Relaxed structures: C2/m Sb2AsS2(20-1) on I4/mcm TlInSe2(211)

3 cells of Sb2AsS2(20-1) on 2 of TlInSe2(211), with [010] along [11-3]; the film is strained by +4.0% and −0.5% in the plane and −0.2% along its normal. The learned potential PET-MAD placed the film on the substrate, for up to three pairs of terminations. DFT then relaxed up to 6 Å on each side of the interface, with the rest of the substrate held and the rest of the film rigid, and the same atoms of each slab alone.

The interface (30 As, 28 In, 60 S, 60 Sb, 56 Se and 28 Tl atoms), relaxed in r2SCAN+rVV10:
262
Lattice="5.3095 10.5094 0 -8.0096 10.5094 0 0 0 61.44" pbc="T T F"
Tl -1.593 9.832 6.948
Tl -2.943 20.341 6.948
Se -5.129 14.759 7.189
Se 1.531 14.759 7.189
Se -0.194 7.074 7.494
Se -1.545 17.583 7.494
Se -5.212 10.318 7.614
Se 1.447 10.318 7.614
In -1.359 4.916 7.743
In -2.708 15.426 7.743
Se -0.392 2.559 8.262
Se -1.742 13.068 8.262
Tl -3.932 7.492 8.378
Tl 2.728 7.492 8.378
In -4.32 12.62 8.416
In 2.34 12.62 8.416
Tl 1.444 4.854 10.075
In -6.057 10.204 10.098
In 0.603 10.204 10.098
Tl 0.094 15.363 10.075
Se -1.97 9.804 10.311
Se 4.69 9.804 10.311
Se -2.015 5.405 10.77
Se -3.366 15.914 10.77
Se -5.139 12.489 10.93
Se 1.52 12.489 10.93
Se -5.221 8.089 11.398
Se 1.438 8.089 11.398
Tl -0.465 2.449 11.632
In -1.14 7.704 11.632
Tl -1.815 12.959 11.632
In -2.49 18.213 11.632
In -2.91 5.234 13.23
Tl -3.585 10.488 13.23
Tl 3.075 10.488 13.23
In -4.26 15.743 13.23
Se 1.167 4.856 13.474
Se -0.183 15.366 13.474
Se -6.915 10.962 13.962
Se -0.255 10.962 13.962
Se -2.025 7.545 14.095
Se -3.375 18.054 14.095
Se -2.097 3.141 14.583
Se -3.447 13.65 14.583
Tl -5.355 8.018 14.827
Tl 1.305 8.018 14.827
In -6.03 13.273 14.827
In 0.63 13.273 14.827
Tl -0.465 5.548 16.424
In -7.8 10.802 16.424
In -1.14 10.802 16.424
Tl -1.815 16.057 16.424
Se -3.723 10.425 16.668
Se 2.937 10.425 16.668
Se -3.795 6.021 17.156
Se 2.865 6.021 17.156
Se 1.095 2.604 17.29
Se -0.255 13.114 17.29
Se -0.327 8.709 17.778
Se -1.677 19.219 17.778
Tl -2.235 3.077 18.022
In -2.91 8.332 18.022
In 3.749 8.332 18.022
Tl -3.585 13.587 18.022
In 1.98 5.862 19.619
Tl -5.355 11.116 19.619
Tl 1.305 11.116 19.619
In 0.63 16.371 19.619
Se -0.603 5.484 19.863
Se -1.953 15.994 19.863
Se -0.675 1.08 20.351
Se -2.025 11.59 20.351
Se -3.795 8.173 20.484
Se 2.865 8.173 20.484
Se -5.217 14.278 20.972
Se 1.443 14.278 20.972
In 0.21 3.391 21.216
Tl -0.465 8.646 21.216
In -1.14 13.901 21.216
Tl -1.815 19.156 21.216
In -2.938 11.422 22.806
In 3.746 11.425 22.815
Tl -2.283 6.089 22.866
Tl -3.627 16.703 22.893
Se -5.525 11.064 23.047
Se 1.156 11.083 23.087
Se 1.076 6.673 23.548
Se -0.265 17.169 23.522
Se -0.624 3.203 23.685
Se -2.001 13.684 23.709
Se -2.117 9.309 24.131
Se 4.539 9.343 24.192
In -4.709 8.958 24.35
Tl -5.471 14.165 24.298
In 1.955 8.977 24.407
Tl 1.435 14.153 24.635
Tl -7.104 11.572 26.022
Tl -0.526 11.559 26.032
In -1.144 17.061 25.994
In 0.346 6.421 26.058
Se -3.714 16.667 26.284
Se -2.191 5.954 26.485
In -2.801 14.285 26.683
Se -5.565 8.836 26.842
Se 1.089 8.797 26.882
Se -3.881 12.063 26.92
Se 2.714 12.252 26.954
Se 1.32 4.297 27.192
Se -0.349 14.885 27.162
Tl -2.541 9.057 27.43
In -1.159 3.731 27.488
Tl 3.966 9.497 27.781
Sb 1.174 13.362 29.974
Sb -2.393 6.551 30.075
Sb -0.437 9.911 30.061
As -1.696 3.962 30.219
As 0.227 7.308 30.192
S -4.142 9.558 30.217
As 2.081 10.829 30.243
Sb -4.908 12.265 30.156
S -2.364 12.994 30.178
Sb -3.296 15.79 30.246
S -0.554 16.552 30.227
Sb -1.404 19.221 30.244
S 0.352 0.75 30.378
S 3.911 7.753 30.524
S -5.816 14.831 30.506
S -3.011 6.807 32.445
S -1.222 10.282 32.379
S 0.524 13.779 32.359
As -1.089 3.655 32.572
As 0.6 7.162 32.604
As 2.437 10.68 32.642
S -4.716 12.046 32.631
Sb -2.034 12.922 32.607
S -2.946 15.53 32.648
Sb -0.245 16.409 32.63
Sb -0.327 1.073 32.729
S -6.48 8.566 32.669
Sb -3.818 9.477 32.658
Sb 1.422 4.611 32.844
Sb 3.123 8.094 32.88
Sb -3.064 4.633 35.409
Sb -1.295 8.136 35.409
Sb 0.475 11.639 35.409
S -4.957 7.742 35.624
S -3.187 11.246 35.624
S -1.417 14.749 35.624
As -0.536 5.567 35.657
As 1.234 9.07 35.657
Sb -5.856 10.451 35.684
As 3.004 12.573 35.657
Sb -4.086 13.954 35.684
Sb -2.317 17.458 35.684
S -6.67 13 35.94
S -4.9 16.503 35.94
S -3.131 20.006 35.94
S -2.026 8.468 37.774
S -0.256 11.971 37.774
S 1.514 15.474 37.774
Sb -4.603 7.534 38.032
Sb -2.833 11.037 38.032
Sb -1.063 14.541 38.032
As -0.154 5.396 38.06
As 1.616 8.899 38.06
S -5.512 10.227 38.09
As 3.385 12.402 38.06
S -3.742 13.73 38.09
S -1.972 17.233 38.09
Sb 0.601 2.828 38.301
Sb 2.37 6.331 38.301
Sb 4.14 9.834 38.301
Sb -2.075 6.333 40.834
Sb -0.305 9.836 40.834
Sb 1.465 13.339 40.834
S -3.967 9.442 41.048
S -2.197 12.945 41.048
S -0.428 16.449 41.048
As -1.316 3.763 41.082
As 0.454 7.267 41.082
As 2.224 10.77 41.082
Sb -4.866 12.151 41.109
Sb -3.097 15.654 41.109
Sb -1.327 19.158 41.109
S -7.45 11.197 41.365
S -5.68 14.7 41.365
S -3.91 18.203 41.365
S -2.806 6.665 43.199
S -1.036 10.168 43.199
S 0.734 13.671 43.199
As -0.934 3.592 43.485
As 0.836 7.095 43.485
S -6.292 8.424 43.515
Sb -3.613 9.234 43.456
As 2.606 10.599 43.485
S -4.522 11.927 43.515
Sb -1.843 12.737 43.456
S -2.752 15.43 43.515
Sb -0.074 16.24 43.456
Sb -0.179 1.024 43.726
Sb 1.59 4.527 43.726
Sb 3.36 8.031 43.726
Sb -2.854 4.529 46.258
Sb -1.085 8.033 46.258
Sb 0.685 11.536 46.258
As -0.326 5.463 46.507
S -4.747 7.639 46.473
As 1.444 8.966 46.507
Sb -5.646 10.348 46.533
S -2.977 11.142 46.473
As 3.214 12.47 46.507
Sb -3.877 13.851 46.533
S -1.208 14.645 46.473
Sb -2.107 17.354 46.533
S -6.46 12.896 46.79
S -4.691 16.399 46.79
S -2.921 19.903 46.79
S -3.586 4.862 48.624
S -1.816 8.365 48.624
S -0.046 11.868 48.624
As 0.056 5.292 48.91
Sb -4.393 7.431 48.881
As 1.826 8.795 48.91
S -5.302 10.123 48.94
Sb -2.623 10.934 48.881
As 3.595 12.298 48.91
S -3.532 13.627 48.94
Sb -0.853 14.437 48.881
S -1.762 17.13 48.94
Sb 0.811 2.724 49.15
Sb 2.58 6.227 49.15
Sb 4.35 9.73 49.15
Sb -1.872 6.233 51.714
Sb -0.102 9.736 51.714
Sb 1.668 13.239 51.714
As -1.114 3.658 51.948
As 0.656 7.161 51.948
S -3.749 9.324 51.876
As 2.425 10.664 51.948
S -1.979 12.827 51.876
S -0.209 16.33 51.876
Sb -6.421 8.486 51.96
Sb -4.651 11.989 51.96
Sb -2.882 15.492 51.96
S -7.232 11.075 52.184
S -5.462 14.579 52.184
S -3.692 18.082 52.184
S -2.616 6.571 54.056
S -0.846 10.075 54.056
S 0.923 13.578 54.056
As -0.708 3.47 54.33
As 1.062 6.973 54.33
Sb -3.417 9.16 54.287
As 2.832 10.476 54.33
Sb -1.647 12.663 54.287
Sb 0.123 16.166 54.287
S -6.09 8.316 54.357
S -4.32 11.819 54.357
S -2.55 15.322 54.357
Sb 0.039 0.897 54.505
Sb 1.809 4.4 54.505
Sb 3.579 7.904 54.505

The strained slab of C2/m Sb2AsS2(20-1) alone (30 As, 60 S and 60 Sb atoms), relaxed in r2SCAN+rVV10:
150
Lattice="5.3095 10.5094 0 -8.0096 10.5094 0 0 0 38.4" pbc="T T F"
Sb -2.303 6.461 6.968
Sb -0.533 9.965 6.968
Sb 1.237 13.469 6.968
As -1.548 3.886 7.141
As 0.221 7.389 7.141
S -4.202 9.562 7.123
As 1.99 10.893 7.142
S -2.433 13.067 7.123
S -0.663 16.57 7.123
Sb -5.104 12.229 7.188
Sb -3.334 15.733 7.188
Sb -1.564 19.236 7.187
S 0.341 0.797 7.439
S 2.111 4.3 7.438
S 3.881 7.803 7.439
S -3.052 6.803 9.288
S -1.283 10.306 9.288
S 0.487 13.81 9.287
As -1.172 3.719 9.54
As 0.598 7.222 9.54
Sb -3.871 9.387 9.521
As 2.367 10.724 9.541
Sb -2.101 12.89 9.521
Sb -0.331 16.394 9.521
S -4.771 12.059 9.588
S -3.001 15.563 9.587
S -1.231 19.066 9.587
Sb -0.42 1.146 9.785
Sb 1.35 4.649 9.784
Sb 3.12 8.152 9.785
Sb -3.086 4.643 12.328
Sb -1.316 8.146 12.328
Sb 0.454 11.65 12.328
S -4.979 7.753 12.543
S -3.209 11.256 12.543
S -1.439 14.759 12.543
As -0.558 5.577 12.577
As 1.212 9.08 12.577
Sb -5.878 10.462 12.603
As 2.982 12.583 12.577
Sb -4.108 13.965 12.603
Sb -2.338 17.468 12.603
S -6.692 13.01 12.86
S -4.922 16.513 12.86
S -3.152 20.016 12.86
S -2.048 8.478 14.694
S -0.278 11.982 14.694
S 1.492 15.485 14.694
As -0.176 5.406 14.979
Sb -4.625 7.545 14.951
As 1.594 8.909 14.979
S -5.534 10.237 15.01
Sb -2.855 11.048 14.951
As 3.364 12.412 14.979
S -3.764 13.74 15.01
Sb -1.085 14.551 14.951
S -1.994 17.243 15.01
Sb 0.579 2.838 15.22
Sb 2.349 6.341 15.22
Sb 4.119 9.844 15.22
Sb -2.096 6.343 17.753
Sb -0.326 9.846 17.753
Sb 1.443 13.349 17.753
As -1.337 3.774 18.001
As 0.432 7.277 18.001
S -3.989 9.453 17.968
As 2.202 10.78 18.001
Sb -4.888 12.162 18.028
S -2.219 12.956 17.968
Sb -3.118 15.665 18.028
S -0.449 16.459 17.968
Sb -1.349 19.168 18.028
S -7.472 11.207 18.284
S -5.702 14.71 18.284
S -3.932 18.213 18.284
S -2.828 6.675 20.118
S -1.058 10.178 20.118
S 0.712 13.681 20.118
As -0.956 3.603 20.404
As 0.814 7.106 20.404
S -6.314 8.434 20.434
Sb -3.635 9.245 20.376
As 2.584 10.609 20.404
S -4.544 11.937 20.434
Sb -1.865 12.748 20.376
S -2.774 15.44 20.434
Sb -0.095 16.251 20.376
Sb -0.201 1.035 20.645
Sb 1.569 4.538 20.645
Sb 3.339 8.041 20.645
Sb -2.876 4.54 23.178
Sb -1.106 8.043 23.178
Sb 0.663 11.546 23.178
As -0.348 5.474 23.426
S -4.769 7.649 23.392
As 1.422 8.977 23.426
S -2.999 11.153 23.392
As 3.192 12.48 23.426
S -1.229 14.656 23.392
Sb -5.668 10.358 23.453
Sb -3.898 13.861 23.453
Sb -2.129 17.365 23.453
S -6.482 12.907 23.709
S -4.712 16.41 23.709
S -2.943 19.913 23.709
S -3.608 4.872 25.543
S -1.838 8.375 25.543
S -0.068 11.878 25.543
As 0.034 5.302 25.829
Sb -4.415 7.441 25.8
As 1.804 8.806 25.829
Sb -2.645 10.944 25.8
As 3.573 12.309 25.829
Sb -0.875 14.448 25.8
S -5.324 10.134 25.859
S -3.554 13.637 25.859
S -1.784 17.14 25.859
Sb 0.789 2.735 26.07
Sb 2.559 6.238 26.07
Sb 4.328 9.741 26.07
Sb -1.894 6.243 28.633
Sb -0.124 9.746 28.633
Sb 1.646 13.25 28.633
S -3.771 9.334 28.795
S -2.001 12.838 28.795
S -0.231 16.341 28.795
As -1.136 3.668 28.867
As 0.634 7.171 28.867
Sb -6.443 8.496 28.879
As 2.404 10.674 28.867
Sb -4.673 11.999 28.879
Sb -2.903 15.503 28.879
S -7.254 11.086 29.103
S -5.484 14.589 29.103
S -3.714 18.092 29.103
S -2.638 6.582 30.975
S -0.868 10.085 30.975
S 0.902 13.588 30.975
As -0.729 3.48 31.249
As 1.04 6.983 31.249
Sb -3.439 9.17 31.206
As 2.81 10.486 31.249
Sb -1.669 12.673 31.206
Sb 0.101 16.176 31.206
S -6.111 8.326 31.276
S -4.342 11.829 31.276
S -2.572 15.333 31.276
Sb 0.017 0.908 31.424
Sb 1.787 4.411 31.424
Sb 3.557 7.914 31.424
